Relaxed crystal structures

InN (Fm-3m), relaxed in r2SCAN+rVV10:
{"group": "Fm-3m", "cell": {"a": 4.642}, "sites": [["In", "4a", 0, 0, 0], ["N", "4b", 0.5, 0.5, 0.5]]}

ZnGa2TiN4 (I-42m), relaxed in r2SCAN+rVV10:
{"group": "I-42m", "cell": {"a": 4.51, "c": 9.114}, "sites": [["Zn", "2a", 0, 0, 0], ["Ga", "4d", 0, 0.5, 0.25], ["Ti", "2b", 0, 0, 0.5], ["N", "8i", 0.2396, 0.2396, 0.3725]]}
